Relaxed structures: P-4m2 Ga2AsP(100) [zincblende (110)] on P21/c Sr2B2O5(001)

2 cells of Ga2AsP(100) on 1 of Sr2B2O5(001), with [001] along [010]; the film is strained by −1.3% and −4.1% in the plane and +1.9% along its normal. The learned potential PET-MAD placed the film on the substrate, for up to three pairs of terminations. DFT then relaxed up to 6 Å on each side of the interface, with the rest of the substrate held and the rest of the film rigid, and the same atoms of each slab alone.

The interface (12 As, 16 B, 24 Ga, 40 O, 12 P and 16 Sr atoms), relaxed in r2SCAN+rVV10:
120
Lattice="5.3353 0 0 0 7.7226 0 0 0 60.48" pbc="T T F"
O 4.655 6.994 7.306
Sr 3.099 1.355 7.569
O 1.507 3.147 7.589
O 4.436 3.324 7.763
Sr 2.914 5.225 7.821
B 0.358 3.571 8.153
B 0.14 7.442 8.275
O 1.495 7.328 8.397
O 4.725 0.465 9.282
O 0.604 4.434 9.304
O 3.778 5.241 10.137
B 5.131 5.141 10.256
B 4.945 1.266 10.427
Sr 2.409 7.31 10.85
O 0.817 1.459 10.997
O 3.793 1.725 10.988
Sr 2.191 3.531 11.19
O 0.537 5.647 11.283
O 3.176 7.284 13.207
Sr 4.854 1.72 13.299
O 1.132 3.505 13.531
O 3.486 3.795 13.453
Sr 5.094 5.646 13.634
B 2.296 3.959 14.07
B 2.42 0.102 14.203
O 1.073 0.01 14.34
O 3.22 0.867 15.125
O 2.116 4.722 15.257
O 4.263 5.579 16.041
B 2.916 5.487 16.179
B 3.039 1.631 16.311
Sr 0.241 7.666 16.747
O 1.849 1.794 16.928
O 4.203 2.085 16.851
Sr 0.482 3.87 17.083
O 2.16 6.029 17.174
O 4.827 7.639 19.108
Sr 3.149 2.075 19.2
O 1.536 3.86 19.432
O 4.517 4.151 19.355
Sr 2.909 6.001 19.536
B 0.372 4.314 19.972
B 0.248 0.458 20.104
O 1.595 0.366 20.242
O 4.783 1.223 21.027
O 0.552 5.078 21.158
O 3.74 5.935 21.943
B 5.088 5.843 22.08
B 4.964 1.986 22.213
Sr 2.426 0.299 22.649
O 0.819 2.15 22.83
O 3.8 2.441 22.752
Sr 2.186 4.225 22.985
O 0.508 6.384 23.076
O 3.303 0.376 24.987
Sr 4.883 2.41 25.146
O 3.481 4.478 25.143
Sr 5.033 6.341 25.385
O 1.153 4.24 25.554
O 1.06 0.583 25.865
B 2.379 4.727 25.875
B 2.409 0.656 25.959
O 2.381 5.613 26.991
O 2.896 1.042 27.243
O 4.615 2.549 27.82
O 4.559 6.207 27.881
B 3.375 2.095 28.067
B 3.235 6.083 28.055
Sr 0.766 0.466 28.475
Sr 0.781 4.333 28.544
O 2.474 2.494 29.04
O 2.453 6.338 29.162
P 4.492 0.654 30.942
Ga 3.225 2.582 30.969
P 4.499 4.504 30.976
Ga 3.241 6.435 30.989
As 1.713 2.569 32.879
As 1.709 6.433 32.88
Ga 0.294 0.643 32.969
Ga 0.299 4.496 32.992
P 4.378 0.639 34.948
Ga 3.064 2.568 34.902
Ga 3.057 6.434 34.9
P 4.372 4.502 34.957
Ga 0.313 0.647 36.92
As 1.717 2.575 36.92
Ga 0.313 4.508 36.92
As 1.717 6.436 36.92
P 4.383 0.626 38.913
Ga 3.07 2.553 38.915
P 4.383 4.487 38.913
Ga 3.07 6.414 38.915
Ga 0.313 0.647 40.908
As 1.717 2.575 40.908
Ga 0.313 4.508 40.908
As 1.717 6.436 40.908
P 4.383 0.626 42.902
Ga 3.07 2.553 42.903
P 4.383 4.487 42.902
Ga 3.07 6.414 42.903
Ga 0.313 0.647 44.897
As 1.717 2.575 44.897
Ga 0.313 4.508 44.897
As 1.717 6.436 44.897
P 4.383 0.626 46.89
Ga 3.07 2.553 46.891
P 4.383 4.487 46.89
Ga 3.07 6.414 46.891
Ga 0.337 0.625 48.848
Ga 0.337 4.486 48.848
As 1.752 2.556 48.917
As 1.752 6.417 48.917
P 4.391 0.622 50.825
P 4.391 4.484 50.825
Ga 3.069 2.553 50.997
Ga 3.069 6.414 50.997
Ga 0.74 0.625 52.424
Ga 0.74 4.486 52.424
As 1.917 2.556 53.178
As 1.917 6.417 53.178

The strained slab of P-4m2 Ga2AsP(100) [zincblende (110)] alone (12 As, 24 Ga and 12 P atoms), relaxed in r2SCAN+rVV10:
48
Lattice="5.3353 0 0 0 7.7226 0 0 0 35.84" pbc="T T F"
P 4.604 0.632 6.687
P 4.604 4.494 6.687
Ga 3.466 2.563 7.246
Ga 3.466 6.424 7.246
Ga 0.308 0.632 8.823
Ga 0.308 4.494 8.823
As 1.733 2.563 8.891
As 1.733 6.424 8.891
P 4.42 0.63 10.868
Ga 3.101 2.56 10.894
P 4.42 4.491 10.868
Ga 3.101 6.422 10.894
Ga 0.332 0.635 12.876
As 1.735 2.563 12.876
Ga 0.332 4.496 12.876
As 1.735 6.424 12.876
P 4.402 0.614 14.869
Ga 3.088 2.541 14.87
P 4.402 4.475 14.869
Ga 3.088 6.402 14.87
Ga 0.332 0.635 16.864
As 1.735 2.563 16.864
Ga 0.332 4.496 16.864
As 1.735 6.424 16.864
P 4.402 0.614 18.857
Ga 3.088 2.541 18.858
P 4.402 4.475 18.857
Ga 3.088 6.402 18.858
Ga 0.332 0.635 20.852
As 1.735 2.563 20.852
Ga 0.332 4.496 20.852
As 1.735 6.424 20.852
P 4.402 0.614 22.846
Ga 3.088 2.541 22.847
P 4.402 4.475 22.846
Ga 3.088 6.402 22.847
Ga 0.356 0.613 24.804
Ga 0.356 4.474 24.804
As 1.771 2.544 24.873
As 1.771 6.405 24.873
P 4.41 0.61 26.781
P 4.41 4.472 26.781
Ga 3.087 2.541 26.953
Ga 3.087 6.402 26.953
Ga 0.758 0.613 28.38
Ga 0.758 4.474 28.38
As 1.935 2.544 29.134
As 1.935 6.405 29.134

The interface (12 As, 16 B, 24 Ga, 40 O, 12 P and 16 Sr atoms), relaxed in r2SCAN+rVV10:
120
Lattice="5.3353 0 0 0 7.7226 0 0 0 60.48" pbc="T T F"
O 4.655 6.994 7.345
Sr 3.099 1.355 7.608
O 1.507 3.147 7.628
O 4.436 3.324 7.802
Sr 2.914 5.225 7.86
B 0.358 3.571 8.192
B 0.14 7.442 8.314
O 1.495 7.328 8.436
O 4.725 0.465 9.321
O 0.604 4.434 9.343
O 3.778 5.241 10.176
B 5.131 5.141 10.295
B 4.945 1.266 10.466
Sr 2.409 7.31 10.889
O 0.817 1.459 11.035
O 3.793 1.725 11.027
Sr 2.191 3.531 11.229
O 0.537 5.647 11.322
O 3.176 7.284 13.246
Sr 4.854 1.72 13.337
O 3.486 3.795 13.492
O 1.132 3.505 13.57
Sr 5.094 5.646 13.673
B 2.296 3.959 14.109
B 2.42 0.102 14.241
O 1.073 0.01 14.379
O 3.22 0.867 15.164
O 2.116 4.722 15.295
O 4.263 5.579 16.08
B 2.916 5.487 16.218
B 3.039 1.631 16.35
Sr 0.241 7.666 16.786
O 4.203 2.085 16.89
O 1.849 1.794 16.967
Sr 0.482 3.87 17.122
O 2.16 6.029 17.213
O 4.827 7.639 19.147
Sr 3.149 2.075 19.239
O 4.517 4.151 19.394
O 1.536 3.86 19.471
Sr 2.909 6.001 19.575
B 0.372 4.314 20.011
B 0.248 0.458 20.143
O 1.595 0.366 20.281
O 4.783 1.223 21.065
O 0.552 5.078 21.197
O 3.74 5.935 21.981
B 5.088 5.843 22.119
B 4.964 1.986 22.252
Sr 2.426 0.299 22.688
O 3.8 2.441 22.791
O 0.819 2.15 22.868
Sr 2.186 4.225 23.023
O 0.508 6.384 23.115
O 3.318 0.378 25.014
Sr 4.885 2.409 25.187
O 3.477 4.482 25.177
Sr 5.029 6.342 25.43
O 1.156 4.238 25.616
O 1.076 0.583 25.887
B 2.384 4.737 25.92
B 2.426 0.637 25.996
O 2.391 5.632 27.027
O 2.919 0.97 27.288
O 4.599 2.519 27.85
O 4.568 6.169 27.933
B 3.371 2.043 28.123
B 3.245 6.056 28.123
Sr 0.789 0.415 28.475
Sr 0.811 4.276 28.512
O 2.459 2.426 29.087
O 2.456 6.273 29.231
As 4.534 0.583 30.974
As 4.554 4.429 30.995
Ga 3.179 2.512 31.119
Ga 3.194 6.358 31.116
Ga 0.427 0.568 33.028
P 1.745 2.497 33
Ga 0.428 4.424 33.049
P 1.745 6.358 32.99
As 4.424 0.566 35.026
Ga 3.015 2.496 35.007
As 4.417 4.432 35.035
Ga 3.006 6.364 35.002
Ga 0.443 0.56 37.014
P 1.756 2.495 37.012
Ga 0.443 4.422 37.014
P 1.756 6.356 37.012
As 4.425 0.583 39.007
Ga 3.021 2.516 39.007
As 4.425 4.444 39.007
Ga 3.021 6.377 39.007
Ga 0.443 0.56 41.002
P 1.756 2.495 41.001
Ga 0.443 4.422 41.002
P 1.756 6.356 41.001
As 4.425 0.583 42.996
Ga 3.021 2.516 42.996
As 4.425 4.444 42.996
Ga 3.021 6.377 42.996
Ga 0.443 0.56 44.99
P 1.756 2.495 44.989
Ga 0.443 4.422 44.99
P 1.756 6.356 44.989
As 4.425 0.583 46.984
Ga 3.021 2.516 46.984
As 4.425 4.444 46.984
Ga 3.021 6.377 46.984
Ga 0.455 0.573 48.962
P 1.774 2.505 48.984
Ga 0.455 4.435 48.962
P 1.774 6.366 48.984
As 4.423 0.571 50.959
Ga 3.009 2.501 51.027
As 4.423 4.433 50.959
Ga 3.009 6.363 51.027
Ga 0.815 0.574 52.604
Ga 0.815 4.435 52.604
P 1.954 2.504 53.154
P 1.954 6.365 53.154

The strained slab of P-4m2 Ga2AsP(100) [zincblende (110)] alone (12 As, 24 Ga and 12 P atoms), relaxed in r2SCAN+rVV10:
48
Lattice="5.3353 0 0 0 7.7226 0 0 0 35.84" pbc="T T F"
As 4.635 0.56 6.689
As 4.635 4.421 6.69
Ga 3.459 2.491 7.455
Ga 3.459 6.352 7.455
Ga 0.447 0.561 8.876
Ga 0.447 4.422 8.876
P 1.776 2.491 9.047
P 1.776 6.353 9.047
As 4.474 0.562 10.957
Ga 3.053 2.493 11.034
As 4.474 4.423 10.957
Ga 3.053 6.354 11.034
Ga 0.458 0.553 12.994
P 1.772 2.487 12.993
Ga 0.458 4.414 12.994
P 1.772 6.349 12.993
As 4.44 0.575 14.988
Ga 3.037 2.508 14.988
As 4.44 4.436 14.988
Ga 3.037 6.369 14.988
Ga 0.458 0.553 16.983
P 1.772 2.487 16.981
Ga 0.458 4.414 16.983
P 1.772 6.349 16.981
As 4.44 0.575 18.977
Ga 3.037 2.508 18.976
As 4.44 4.436 18.977
Ga 3.037 6.369 18.976
Ga 0.458 0.553 20.971
P 1.772 2.487 20.97
Ga 0.458 4.414 20.971
P 1.772 6.349 20.97
As 4.44 0.575 22.965
Ga 3.037 2.508 22.965
As 4.44 4.436 22.965
Ga 3.037 6.369 22.965
Ga 0.47 0.566 24.943
Ga 0.47 4.427 24.943
P 1.79 2.497 24.965
P 1.79 6.359 24.965
As 4.438 0.564 26.94
As 4.438 4.425 26.94
Ga 3.024 2.494 27.008
Ga 3.024 6.355 27.008
Ga 0.831 0.566 28.585
Ga 0.831 4.427 28.585
P 1.97 2.496 29.134
P 1.97 6.357 29.134
